Relaxed structures: Pm-3m FeNi3(100) on Pm-3m SrHg(100)

5 cells of FeNi3(100) on 4 of SrHg(100), with [02-1] along [010]; the film is strained by +0.8% and +0.8% in the plane and −0.9% along its normal. The learned potential PET-MAD placed the film on the substrate, for up to three pairs of terminations. DFT then relaxed up to 6 Å on each side of the interface, with the rest of the substrate held and the rest of the film rigid, and the same atoms of each slab alone.

The interface (20 Fe, 12 Hg, 60 Ni and 12 Sr atoms), relaxed in r2SCAN+rVV10:
104
Lattice="7.8972 0 0 0 7.8972 0 0 0 38.4" pbc="T T F"
Sr 0.001 3.946 7.433
Sr 3.949 3.946 7.433
Sr 0.001 7.894 7.433
Sr 3.949 7.894 7.433
Hg 1.975 1.975 9.292
Hg 5.924 1.975 9.292
Hg 1.975 5.923 9.292
Hg 5.924 5.923 9.292
Sr 0.001 3.947 11.319
Sr 3.95 3.947 11.319
Sr 0.001 7.896 11.319
Sr 3.95 7.896 11.319
Hg 5.585 1.835 13.462
Hg 2.33 2.131 13.472
Hg 2.35 5.801 13.479
Hg 5.562 6.059 13.476
Sr 0.196 0.014 14.875
Sr 7.719 3.958 14.877
Sr 3.721 0.083 15.842
Sr 4.198 3.89 15.842
Hg 1.742 5.606 16.705
Hg 6.175 6.268 16.706
Hg 6.341 1.582 16.847
Hg 1.581 2.393 16.845
Ni 3.964 5.94 18.74
Ni 4.767 0.416 18.807
Ni 3.159 3.568 18.807
Ni 0.78 4.366 18.815
Ni 7.147 7.515 18.814
Ni 2.43 1.158 18.887
Ni 0.015 1.993 18.885
Ni 5.497 2.828 18.886
Ni 6.326 5.1 18.893
Ni 1.603 6.782 18.891
Fe 0.805 0.424 20.512
Ni 6.333 1.191 20.546
Fe 3.964 1.993 20.493
Ni 1.595 2.794 20.546
Fe 7.122 3.56 20.513
Ni 4.718 4.381 20.535
Fe 2.388 5.152 20.472
Ni 0.016 5.941 20.529
Fe 5.54 6.731 20.472
Ni 3.21 7.501 20.535
Ni 4.756 0.409 22.265
Ni 2.389 1.201 22.261
Ni 0.015 1.992 22.27
Ni 5.538 2.784 22.261
Ni 3.172 3.576 22.265
Ni 0.807 4.366 22.263
Ni 6.33 5.153 22.258
Ni 3.964 5.941 22.269
Ni 1.598 6.729 22.258
Ni 7.121 7.517 22.263
Fe 0.805 0.413 23.99
Ni 6.333 1.203 23.99
Fe 3.964 1.993 23.99
Ni 1.595 2.782 23.99
Fe 7.123 3.572 23.99
Ni 4.754 4.362 23.99
Fe 2.385 5.152 23.99
Ni 0.015 5.941 23.99
Fe 5.543 6.731 23.99
Ni 3.174 7.521 23.99
Ni 4.754 0.413 25.728
Ni 2.385 1.203 25.728
Ni 0.015 1.993 25.728
Ni 5.543 2.782 25.728
Ni 3.174 3.572 25.728
Ni 0.805 4.362 25.728
Ni 6.333 5.152 25.728
Ni 3.964 5.941 25.728
Ni 1.595 6.731 25.728
Ni 7.123 7.521 25.728
Fe 0.805 0.413 27.465
Ni 6.333 1.203 27.465
Fe 3.964 1.993 27.465
Ni 1.595 2.782 27.465
Fe 7.123 3.572 27.465
Ni 4.754 4.362 27.465
Fe 2.385 5.152 27.465
Ni 0.015 5.941 27.465
Fe 5.543 6.731 27.465
Ni 3.174 7.521 27.465
Ni 4.754 0.413 29.203
Ni 2.385 1.203 29.203
Ni 0.015 1.993 29.203
Ni 5.543 2.782 29.203
Ni 3.174 3.572 29.203
Ni 0.805 4.362 29.203
Ni 6.333 5.152 29.203
Ni 3.964 5.941 29.203
Ni 1.595 6.731 29.203
Ni 7.123 7.521 29.203
Fe 0.805 0.413 30.94
Ni 6.333 1.203 30.94
Fe 3.964 1.993 30.94
Ni 1.595 2.782 30.94
Fe 7.123 3.572 30.94
Ni 4.754 4.362 30.94
Fe 2.385 5.152 30.94
Ni 0.015 5.941 30.94
Fe 5.543 6.731 30.94
Ni 3.174 7.521 30.94

The strained slab of Pm-3m FeNi3(100) alone (20 Fe and 60 Ni atoms), relaxed in r2SCAN+rVV10:
80
Lattice="7.8972 0 0 0 7.8972 0 0 0 25.6" pbc="T T F"
Ni 4.753 0.414 6.804
Ni 2.384 1.204 6.804
Ni 0.014 1.994 6.804
Ni 5.542 2.784 6.804
Ni 3.173 3.573 6.804
Ni 0.804 4.363 6.804
Ni 6.332 5.153 6.804
Ni 3.963 5.942 6.804
Ni 1.594 6.732 6.804
Ni 7.122 7.522 6.804
Fe 0.804 0.414 8.426
Fe 3.963 1.994 8.426
Fe 7.122 3.573 8.426
Fe 2.384 5.153 8.426
Fe 5.542 6.732 8.426
Ni 6.332 1.204 8.475
Ni 1.594 2.784 8.475
Ni 4.753 4.363 8.475
Ni 0.014 5.942 8.475
Ni 3.173 7.522 8.475
Ni 4.753 0.414 10.203
Ni 2.384 1.204 10.203
Ni 0.014 1.994 10.203
Ni 5.542 2.784 10.203
Ni 3.173 3.573 10.203
Ni 0.804 4.363 10.203
Ni 6.332 5.153 10.203
Ni 3.963 5.942 10.203
Ni 1.594 6.732 10.203
Ni 7.122 7.522 10.203
Fe 0.804 0.415 11.931
Ni 6.332 1.204 11.931
Fe 3.963 1.994 11.931
Ni 1.594 2.784 11.931
Fe 7.122 3.574 11.931
Ni 4.753 4.363 11.931
Fe 2.384 5.153 11.931
Ni 0.014 5.943 11.931
Fe 5.543 6.732 11.931
Ni 3.173 7.522 11.931
Ni 4.753 0.415 13.669
Ni 2.384 1.204 13.669
Ni 0.014 1.994 13.669
Ni 5.543 2.784 13.669
Ni 3.173 3.574 13.669
Ni 0.804 4.363 13.669
Ni 6.332 5.153 13.669
Ni 3.963 5.943 13.669
Ni 1.594 6.732 13.669
Ni 7.122 7.522 13.669
Fe 0.804 0.415 15.406
Ni 6.332 1.204 15.406
Fe 3.963 1.994 15.406
Ni 1.594 2.784 15.406
Fe 7.122 3.574 15.406
Ni 4.753 4.363 15.406
Fe 2.384 5.153 15.406
Ni 0.014 5.943 15.406
Fe 5.543 6.732 15.406
Ni 3.173 7.522 15.406
Ni 4.753 0.415 17.143
Ni 2.384 1.204 17.143
Ni 0.014 1.994 17.143
Ni 5.543 2.784 17.143
Ni 3.173 3.574 17.143
Ni 0.804 4.363 17.143
Ni 6.332 5.153 17.143
Ni 3.963 5.943 17.143
Ni 1.594 6.732 17.143
Ni 7.122 7.522 17.143
Fe 0.804 0.415 18.881
Ni 6.332 1.204 18.881
Fe 3.963 1.994 18.881
Ni 1.594 2.784 18.881
Fe 7.122 3.574 18.881
Ni 4.753 4.363 18.881
Fe 2.384 5.153 18.881
Ni 0.014 5.943 18.881
Fe 5.543 6.732 18.881
Ni 3.173 7.522 18.881

The interface (20 Fe, 12 Hg, 60 Ni and 12 Sr atoms), relaxed in r2SCAN+rVV10:
104
Lattice="7.8972 0 0 0 7.8972 0 0 0 38.4" pbc="T T F"
Sr 0.001 3.946 7.429
Sr 3.949 3.946 7.429
Sr 0.001 7.894 7.429
Sr 3.949 7.894 7.429
Hg 1.975 1.975 9.289
Hg 5.924 1.975 9.289
Hg 1.975 5.923 9.289
Hg 5.924 5.923 9.289
Sr 0.001 3.947 11.316
Sr 3.95 3.947 11.316
Sr 0.001 7.896 11.316
Sr 3.95 7.896 11.316
Hg 5.749 1.839 13.306
Hg 2.144 2.121 13.308
Hg 2.234 5.787 13.379
Hg 5.655 6.064 13.382
Sr 7.686 3.98 14.923
Sr 0.201 7.878 14.92
Sr 3.782 0.104 15.521
Sr 4.106 3.857 15.526
Hg 1.841 5.668 16.659
Hg 6.045 6.195 16.66
Hg 6.274 1.564 16.772
Hg 1.613 2.394 16.771
Fe 3.945 5.931 18.733
Ni 4.766 0.393 18.801
Fe 2.443 1.077 18.834
Fe 5.448 2.888 18.834
Ni 3.125 3.571 18.801
Fe 0.705 4.357 18.762
Fe 7.186 7.505 18.762
Ni 7.894 1.982 18.859
Ni 6.307 5.126 18.925
Ni 1.584 6.736 18.925
Ni 6.316 1.193 20.54
Ni 3.945 1.982 20.527
Ni 1.574 2.772 20.54
Ni 2.363 5.125 20.545
Ni 5.528 6.738 20.545
Ni 0.784 0.41 20.563
Ni 7.107 3.556 20.563
Ni 4.704 4.369 20.562
Ni 7.894 5.931 20.57
Ni 3.187 7.493 20.562
Ni 4.737 0.409 22.291
Fe 2.367 1.197 22.281
Ni 7.894 1.983 22.294
Fe 5.524 2.768 22.281
Ni 3.154 3.557 22.291
Fe 0.788 4.347 22.285
Ni 6.309 5.144 22.291
Fe 3.946 5.931 22.294
Ni 1.582 6.719 22.291
Fe 7.103 7.515 22.285
Ni 0.787 0.403 24.026
Ni 6.315 1.193 24.026
Ni 3.946 1.983 24.026
Ni 1.576 2.772 24.026
Ni 7.104 3.562 24.026
Ni 4.735 4.352 24.026
Ni 2.366 5.142 24.026
Ni 7.894 5.931 24.026
Ni 5.525 6.721 24.026
Ni 3.156 7.511 24.026
Ni 4.735 0.403 25.763
Fe 2.366 1.193 25.763
Ni 7.894 1.983 25.763
Fe 5.525 2.772 25.763
Ni 3.156 3.562 25.763
Fe 0.787 4.352 25.763
Ni 6.315 5.142 25.763
Fe 3.946 5.931 25.763
Ni 1.576 6.721 25.763
Fe 7.104 7.511 25.763
Ni 0.787 0.403 27.5
Ni 6.315 1.193 27.5
Ni 3.946 1.983 27.5
Ni 1.576 2.772 27.5
Ni 7.104 3.562 27.5
Ni 4.735 4.352 27.5
Ni 2.366 5.142 27.5
Ni 7.894 5.931 27.5
Ni 5.525 6.721 27.5
Ni 3.156 7.511 27.5
Ni 4.735 0.403 29.238
Fe 2.366 1.193 29.238
Ni 7.894 1.983 29.238
Fe 5.525 2.772 29.238
Ni 3.156 3.562 29.238
Fe 0.787 4.352 29.238
Ni 6.315 5.142 29.238
Fe 3.946 5.931 29.238
Ni 1.576 6.721 29.238
Fe 7.104 7.511 29.238
Ni 0.787 0.403 30.975
Ni 6.315 1.193 30.975
Ni 3.946 1.983 30.975
Ni 1.576 2.772 30.975
Ni 7.104 3.562 30.975
Ni 4.735 4.352 30.975
Ni 2.366 5.142 30.975
Ni 7.894 5.931 30.975
Ni 5.525 6.721 30.975
Ni 3.156 7.511 30.975

The strained slab of Pm-3m FeNi3(100) alone (20 Fe and 60 Ni atoms), relaxed in r2SCAN+rVV10:
80
Lattice="7.8972 0 0 0 7.8972 0 0 0 25.6" pbc="T T F"
Fe 2.369 1.195 6.708
Fe 5.528 2.774 6.708
Fe 0.79 4.354 6.708
Fe 3.949 5.933 6.708
Fe 7.108 7.513 6.708
Ni 4.739 0.405 6.808
Ni 0 1.985 6.808
Ni 3.159 3.564 6.808
Ni 6.318 5.143 6.808
Ni 1.58 6.723 6.808
Ni 0.79 0.405 8.462
Ni 6.318 1.195 8.462
Ni 3.949 1.985 8.462
Ni 1.58 2.774 8.462
Ni 7.108 3.564 8.462
Ni 4.739 4.354 8.462
Ni 2.37 5.143 8.462
Ni 0 5.933 8.462
Ni 5.529 6.723 8.462
Ni 3.159 7.513 8.462
Ni 4.739 0.405 10.205
Fe 2.37 1.195 10.191
Ni 0 1.985 10.205
Fe 5.529 2.774 10.191
Ni 3.159 3.564 10.205
Fe 0.79 4.354 10.191
Ni 6.318 5.143 10.205
Fe 3.949 5.933 10.191
Ni 1.58 6.723 10.205
Fe 7.108 7.513 10.191
Ni 0.79 0.405 11.931
Ni 6.318 1.195 11.931
Ni 3.949 1.985 11.931
Ni 1.58 2.774 11.931
Ni 7.108 3.564 11.931
Ni 4.739 4.354 11.931
Ni 2.37 5.143 11.931
Ni 0 5.933 11.931
Ni 5.529 6.723 11.931
Ni 3.159 7.513 11.931
Ni 4.739 0.405 13.669
Fe 2.37 1.195 13.669
Ni 0 1.985 13.669
Fe 5.529 2.774 13.669
Ni 3.159 3.564 13.669
Fe 0.79 4.354 13.669
Ni 6.318 5.143 13.669
Fe 3.949 5.933 13.669
Ni 1.58 6.723 13.669
Fe 7.108 7.513 13.669
Ni 0.79 0.405 15.406
Ni 6.318 1.195 15.406
Ni 3.949 1.985 15.406
Ni 1.58 2.774 15.406
Ni 7.108 3.564 15.406
Ni 4.739 4.354 15.406
Ni 2.37 5.143 15.406
Ni 0 5.933 15.406
Ni 5.529 6.723 15.406
Ni 3.159 7.513 15.406
Ni 4.739 0.405 17.143
Fe 2.37 1.195 17.143
Ni 0 1.985 17.143
Fe 5.529 2.774 17.143
Ni 3.159 3.564 17.143
Fe 0.79 4.354 17.143
Ni 6.318 5.143 17.143
Fe 3.949 5.933 17.143
Ni 1.58 6.723 17.143
Fe 7.108 7.513 17.143
Ni 0.79 0.405 18.881
Ni 6.318 1.195 18.881
Ni 3.949 1.985 18.881
Ni 1.58 2.774 18.881
Ni 7.108 3.564 18.881
Ni 4.739 4.354 18.881
Ni 2.37 5.143 18.881
Ni 0 5.933 18.881
Ni 5.529 6.723 18.881
Ni 3.159 7.513 18.881

The interface (20 Fe, 12 Hg, 60 Ni and 12 Sr atoms), relaxed in r2SCAN+rVV10:
104
Lattice="7.8972 0 0 0 7.8972 0 0 0 38.4" pbc="T T F"
Hg 1.974 1.969 6.993
Hg 5.923 1.969 6.993
Hg 1.974 5.918 6.993
Hg 5.923 5.918 6.993
Sr -0.001 3.946 8.867
Sr 3.948 3.946 8.867
Sr -0.001 7.895 8.867
Sr 3.948 7.895 8.867
Hg 1.975 1.978 10.813
Hg 5.924 1.978 10.813
Hg 1.975 5.926 10.813
Hg 5.924 5.926 10.813
Sr 0.005 0.004 12.763
Sr 3.949 0.004 12.76
Sr 3.955 3.949 12.763
Sr 0.004 3.951 12.761
Hg 1.979 1.984 14.671
Hg 5.926 1.971 14.681
Hg 1.986 5.919 14.68
Hg 5.926 5.929 14.658
Sr 0.025 0.009 16.713
Sr 3.985 3.929 16.722
Sr 0.003 3.967 16.709
Sr 3.929 7.889 16.708
Ni 5.566 2.071 19.186
Ni 1.628 6.017 19.18
Ni 2.394 0.519 19.269
Ni 0.049 1.318 19.306
Ni 3.161 2.847 19.295
Ni 0.854 3.634 19.347
Ni 6.324 4.449 19.267
Ni 3.988 5.285 19.301
Ni 7.13 6.773 19.287
Ni 4.821 7.599 19.344
Fe 6.376 0.517 20.926
Fe 4.766 3.64 20.9
Fe 0.054 5.232 20.916
Fe 3.172 6.836 20.918
Ni 0.822 7.58 20.944
Ni 4.009 1.29 20.959
Fe 1.622 2.06 20.96
Ni 7.117 2.884 20.962
Ni 2.424 4.469 20.967
Ni 5.568 6.011 20.987
Ni 2.409 0.493 22.693
Ni 0.038 1.286 22.69
Ni 5.566 2.08 22.697
Ni 3.203 2.869 22.692
Ni 0.828 3.659 22.689
Ni 6.356 4.445 22.697
Ni 3.987 5.236 22.695
Ni 1.617 6.027 22.696
Ni 7.149 6.816 22.692
Ni 4.778 7.606 22.69
Fe 6.357 0.498 24.42
Ni 3.988 1.288 24.42
Fe 1.619 2.077 24.42
Ni 7.147 2.867 24.42
Fe 4.778 3.657 24.42
Ni 2.409 4.447 24.42
Fe 0.039 5.236 24.42
Ni 5.567 6.026 24.42
Fe 3.198 6.816 24.42
Ni 0.829 7.605 24.42
Ni 2.409 0.498 26.157
Ni 0.039 1.288 26.157
Ni 5.567 2.077 26.157
Ni 3.198 2.867 26.157
Ni 0.829 3.657 26.157
Ni 6.357 4.447 26.157
Ni 3.988 5.236 26.157
Ni 1.619 6.026 26.157
Ni 7.147 6.816 26.157
Ni 4.778 7.605 26.157
Fe 6.357 0.498 27.895
Ni 3.988 1.288 27.895
Fe 1.619 2.077 27.895
Ni 7.147 2.867 27.895
Fe 4.778 3.657 27.895
Ni 2.409 4.447 27.895
Fe 0.039 5.236 27.895
Ni 5.567 6.026 27.895
Fe 3.198 6.816 27.895
Ni 0.829 7.605 27.895
Ni 2.409 0.498 29.632
Ni 0.039 1.288 29.632
Ni 5.567 2.077 29.632
Ni 3.198 2.867 29.632
Ni 0.829 3.657 29.632
Ni 6.357 4.447 29.632
Ni 3.988 5.236 29.632
Ni 1.619 6.026 29.632
Ni 7.147 6.816 29.632
Ni 4.778 7.605 29.632
Fe 6.357 0.498 31.369
Ni 3.988 1.288 31.369
Fe 1.619 2.077 31.369
Ni 7.147 2.867 31.369
Fe 4.778 3.657 31.369
Ni 2.409 4.447 31.369
Fe 0.039 5.236 31.369
Ni 5.567 6.026 31.369
Fe 3.198 6.816 31.369
Ni 0.829 7.605 31.369
